Relaxed structures: Pca21 PtGeSe(010) on Fd-3m ZnCr2O4(100)

1 cell of PtGeSe(010) on 1 of ZnCr2O4(100), with [001] along [011]; the film is strained by −2.0% and −3.3% in the plane and +1.9% along its normal. The learned potential PET-MAD placed the film on the substrate, for up to three pairs of terminations. DFT then relaxed up to 6 Å on each side of the interface, with the rest of the substrate held and the rest of the film rigid, and the same atoms of each slab alone.

The interface (18 Cr, 16 Ge, 36 O, 16 Pt, 16 Se and 9 Zn atoms), relaxed in r2SCAN+rVV10:
111
Lattice="5.8641 0 0 -0.0701 5.8637 0 0 0 57.6" pbc="T T F"
O 0.386 0.128 6.946
O 2.293 2.94 7.342
Cr 1.266 1.533 7.416
Zn -0.014 4.917 8.422
Cr 2.898 3.001 9.151
O 4.161 1.53 9.276
O 1.526 1.418 9.354
O 4.214 4.498 9.379
O 1.581 4.51 9.507
Cr 2.959 0.134 9.592
Zn 5.731 1.479 10.433
O 2.897 3.095 11.316
Cr 1.427 4.387 11.473
Cr 4.345 4.372 11.474
O 2.903 5.741 11.471
O 5.818 3.069 11.565
O 5.789 5.723 11.563
Zn 2.915 1.546 12.514
O 1.291 4.415 13.456
O 4.468 4.38 13.456
Cr 0 0 13.556
Cr -0.035 2.932 13.556
O 4.503 1.449 13.655
O 1.326 1.483 13.655
Zn 2.88 4.398 14.599
O 5.845 0.122 15.542
O -0.016 2.809 15.542
Cr 1.448 1.466 15.641
Cr 4.381 1.466 15.641
O 2.913 0.122 15.741
O 2.916 2.809 15.741
Zn -0.052 4.398 16.684
O 1.571 1.449 17.628
O 4.258 1.483 17.628
Cr 2.932 0 17.727
Cr 2.897 2.932 17.727
O 1.536 4.38 17.826
O 4.223 4.415 17.826
Zn -0.018 1.466 18.77
O 2.878 3.054 19.713
O 2.881 5.741 19.713
Cr 1.413 4.398 19.812
Cr 4.346 4.398 19.812
O 5.81 3.054 19.912
O -0.051 5.741 19.912
Zn 2.898 1.466 20.862
O 1.276 4.416 21.795
O 4.458 4.39 21.792
Cr 5.807 2.943 21.912
Cr 5.79 5.86 21.906
O 4.488 1.446 22.018
O 1.31 1.499 22.028
Zn 2.869 4.483 22.946
O 5.837 0.136 23.893
O 5.788 2.81 23.858
O 2.859 0.215 24.002
Cr 4.328 1.442 23.956
Cr 1.433 1.481 23.971
O 2.909 2.824 24.076
Zn -0.008 4.438 25.103
Cr 3.01 3.483 25.886
O 1.242 3.386 26.117
O 4.239 4.75 26.107
Se 1.43 0.359 27.226
Se 4.404 1.889 27.23
Pt 3.641 5.459 28.125
Pt 0.761 2.657 28.152
Ge 0.05 4.888 28.819
Ge 2.999 3.241 28.886
Ge 3.013 0.325 30.328
Ge 0.075 1.907 30.343
Pt 3.706 2.535 31.088
Pt 0.723 5.57 31.078
Se 1.405 3.262 31.872
Se 4.311 4.861 31.867
Se 1.434 0.315 33.513
Se 4.338 1.929 33.504
Pt 0.763 2.628 34.298
Pt 3.658 5.484 34.302
Ge 2.989 3.267 35.034
Ge 0.025 4.837 35.038
Ge 3.022 0.334 36.538
Ge 0.058 1.904 36.536
Pt 3.69 2.553 37.271
Pt 0.728 5.559 37.276
Se 1.396 3.249 38.062
Se 4.307 4.862 38.067
Se 1.434 0.315 39.723
Se 4.338 1.929 39.714
Pt 0.763 2.628 40.508
Pt 3.658 5.484 40.512
Ge 2.989 3.267 41.244
Ge 0.025 4.837 41.248
Ge 3.022 0.334 42.748
Ge 0.058 1.904 42.746
Pt 3.69 2.553 43.48
Pt 0.728 5.559 43.486
Se 1.396 3.249 44.271
Se 4.307 4.862 44.277
Se 1.423 0.333 45.93
Se 4.331 1.919 45.925
Pt 0.732 2.619 46.72
Pt 3.629 5.487 46.721
Ge 2.946 3.267 47.423
Ge -0.014 4.83 47.419
Ge 2.99 0.312 49.022
Ge 0.03 1.92 49.024
Pt 3.625 2.603 49.618
Pt 0.656 5.503 49.616
Se 1.367 3.225 50.563
Se 4.277 4.896 50.572

The strained slab of Pca21 PtGeSe(010) alone (16 Ge, 16 Pt and 16 Se atoms), relaxed in r2SCAN+rVV10:
48
Lattice="5.8641 0 0 -0.0701 5.8637 0 0 0 38.4" pbc="T T F"
Se 1.428 0.294 7.511
Se 4.338 1.983 7.502
Pt 0.695 2.581 8.483
Pt 3.594 5.547 8.48
Ge 2.96 3.251 9.074
Ge 0.001 4.869 9.071
Ge 2.958 0.358 10.674
Ge 0.005 1.896 10.68
Pt 3.658 2.571 11.356
Pt 0.686 5.553 11.358
Se 1.374 3.27 12.158
Se 4.279 4.867 12.16
Se 1.421 0.323 13.821
Se 4.326 1.938 13.812
Pt 0.75 2.636 14.606
Pt 3.645 5.492 14.61
Ge 2.976 3.275 15.342
Ge 0.012 4.845 15.346
Ge 3.01 0.342 16.846
Ge 0.046 1.913 16.843
Pt 3.677 2.561 17.578
Pt 0.715 5.567 17.584
Se 1.384 3.257 18.369
Se 4.295 4.87 18.375
Se 1.421 0.323 20.031
Se 4.326 1.938 20.022
Pt 0.75 2.636 20.816
Pt 3.645 5.492 20.82
Ge 2.976 3.275 21.552
Ge 0.012 4.845 21.556
Ge 3.01 0.342 23.056
Ge 0.046 1.913 23.053
Pt 3.677 2.561 23.788
Pt 0.715 5.567 23.794
Se 1.384 3.257 24.579
Se 4.295 4.87 24.585
Se 1.411 0.341 26.237
Se 4.319 1.927 26.232
Pt 0.719 2.628 27.028
Pt 3.616 5.495 27.029
Ge 2.933 3.276 27.73
Ge -0.026 4.838 27.727
Ge 2.977 0.32 29.33
Ge 0.018 1.928 29.331
Pt 3.613 2.611 29.925
Pt 0.643 5.511 29.924
Se 1.355 3.233 30.871
Se 4.265 4.904 30.88

The interface (18 Cr, 16 Ge, 36 O, 16 Pt, 16 Se and 9 Zn atoms), relaxed in r2SCAN+rVV10:
111
Lattice="5.8641 0 0 -0.0701 5.8637 0 0 0 57.6" pbc="T T F"
O 5.64 0.025 7.018
O 0.963 3.127 7.114
Cr 0.5 1.507 7.422
Zn 0.007 4.417 8.113
O 1.57 1.398 9.176
O 4.154 1.536 9.195
Cr 2.834 2.919 9.347
O 4.186 4.396 9.334
Cr 2.992 0.053 9.418
O 1.605 4.446 9.436
Zn 5.77 1.459 10.35
O 2.878 3.068 11.316
Cr 1.419 4.415 11.406
Cr 4.354 4.374 11.384
O 2.906 5.735 11.351
O 5.822 3.061 11.486
O -0.068 5.73 11.49
Zn 2.916 1.482 12.464
O 1.291 4.415 13.384
O 4.468 4.38 13.384
Cr 0 0 13.483
Cr -0.035 2.932 13.483
O 4.503 1.449 13.582
O 1.326 1.483 13.582
Zn 2.88 4.398 14.526
O 5.845 0.122 15.469
O -0.016 2.809 15.469
Cr 1.448 1.466 15.569
Cr 4.381 1.466 15.569
O 2.913 0.122 15.668
O 2.916 2.809 15.668
Zn -0.052 4.398 16.612
O 1.571 1.449 17.555
O 4.258 1.483 17.555
Cr 2.932 0 17.654
Cr 2.897 2.932 17.654
O 1.536 4.38 17.754
O 4.223 4.415 17.754
Zn -0.018 1.466 18.697
O 2.878 3.054 19.641
O 2.881 5.741 19.641
Cr 1.413 4.398 19.74
Cr 4.346 4.398 19.74
O 5.81 3.054 19.839
O -0.051 5.741 19.839
Zn 2.899 1.466 20.798
O 1.278 4.418 21.719
O 4.458 4.391 21.716
Cr 5.807 2.945 21.843
Cr 5.791 5.862 21.837
O 4.49 1.449 21.946
O 1.31 1.502 21.956
Zn 2.87 4.483 22.877
O 5.839 0.139 23.817
O 5.791 2.814 23.786
O 2.861 0.219 23.924
Cr 4.33 1.447 23.889
Cr 1.436 1.484 23.903
O 2.911 2.826 24.004
Zn -0.005 4.447 25.034
Cr 3.015 3.495 25.815
O 1.249 3.403 26.041
O 4.242 4.768 26.029
Se 1.437 0.38 27.148
Se 4.413 1.909 27.154
Pt 3.647 5.48 28.048
Pt 0.77 2.677 28.078
Ge 0.056 4.908 28.745
Ge 3.007 3.264 28.814
Ge 3.022 0.347 30.255
Ge 0.083 1.93 30.271
Pt 3.714 2.558 31.013
Pt 0.732 5.591 31.002
Se 1.413 3.284 31.797
Se 4.32 4.883 31.792
Se 1.442 0.337 33.439
Se 4.346 1.951 33.43
Pt 0.77 2.65 34.224
Pt 3.665 5.506 34.228
Ge 2.996 3.288 34.96
Ge 0.032 4.859 34.964
Ge 3.03 0.356 36.464
Ge 0.066 1.926 36.461
Pt 3.697 2.574 37.196
Pt 0.736 5.581 37.202
Se 1.404 3.27 37.987
Se 4.315 4.883 37.993
Se 1.442 0.337 39.649
Se 4.346 1.951 39.64
Pt 0.77 2.65 40.434
Pt 3.665 5.506 40.437
Ge 2.996 3.288 41.169
Ge 0.032 4.859 41.174
Ge 3.03 0.356 42.673
Ge 0.066 1.926 42.671
Pt 3.697 2.574 43.406
Pt 0.736 5.581 43.412
Se 1.404 3.27 44.197
Se 4.315 4.883 44.203
Se 1.431 0.354 45.855
Se 4.339 1.941 45.85
Pt 0.739 2.641 46.646
Pt 3.637 5.509 46.647
Ge 2.953 3.289 47.348
Ge -0.006 4.852 47.345
Ge 2.997 0.334 48.948
Ge 0.038 1.942 48.949
Pt 3.633 2.625 49.543
Pt 0.663 5.525 49.542
Se 1.375 3.247 50.489
Se 4.285 4.917 50.498
